Relaxed surfaces of GaAs3Hf2 (P-4m2)

Miller indices refer to the conventional cell with roughly a = 3.7 Å, c = 8.1 Å. A slab's termination, or an adsorbate's site, needn't be the most stable one. Unless it was free, the lattice is the bulk crystal's, which may come from another functional.

A (001) slab (3 As, 1 Ga and 2 Hf atoms), relaxed in RPBE:
6
Lattice="3.7291 0 0 0 3.7291 0 0 0 21.3217" pbc="T T F"
As 0 1.865 7.617
Hf 1.865 0 8.436
Ga 0 0 10.661
As 1.865 1.865 10.661
Hf 0 1.865 12.886
As 1.865 0 13.705

A (001) slab with C added as an adsorbate (6 As, 1 C, 2 Ga and 4 Hf atoms), relaxed in RPBE with the first 8 atoms held:
13
Lattice="3.7291 3.7291 0 -3.7291 3.7291 0 0 0 21.3217" pbc="T T F"
As 0 1.865 6.367
As 0 5.594 6.367
Hf -1.865 3.729 7.186
Hf 1.865 3.729 7.186
Ga 0 0 9.411
As -1.865 1.865 9.411
As 1.865 1.865 9.411
Ga 0 3.729 9.411
Hf 0.149 1.865 11.672
Hf -0.16 5.594 11.67
C 1.858 5.594 12.391
As -1.872 3.729 13.034
As 1.857 3.729 13.034

A (001) slab with C added as an adsorbate (6 As, 1 C, 2 Ga and 4 Hf atoms), relaxed in RPBE with the first 8 atoms held:
13
Lattice="3.7291 3.7291 0 -3.7291 3.7291 0 0 0 21.3217" pbc="T T F"
As 0 1.865 6.367
As 0 5.594 6.367
Hf -1.865 3.729 7.186
Hf 1.865 3.729 7.186
Ga 0 0 9.411
As -1.865 1.865 9.411
As 1.865 1.865 9.411
Ga 0 3.729 9.411
C -3.726 3.728 11.554
Hf 0.002 2.131 11.681
Hf 0.002 5.324 11.68
As -2.061 3.728 12.81
As 2.067 3.728 12.808

A (001) slab (6 As, 2 Ga and 4 Hf atoms), relaxed in RPBE with the first 8 atoms held:
12
Lattice="3.7291 3.7291 0 -3.7291 3.7291 0 0 0 21.3217" pbc="T T F"
As 0 1.865 6.367
As 0 5.594 6.367
Hf -1.865 3.729 7.186
Hf 1.865 3.729 7.186
Ga 0 0 9.411
As -1.865 1.865 9.411
As 1.865 1.865 9.411
Ga 0 3.729 9.411
Hf 0 1.865 11.632
Hf 0 5.594 11.632
As -1.864 3.733 12.451
As 1.865 3.725 12.451
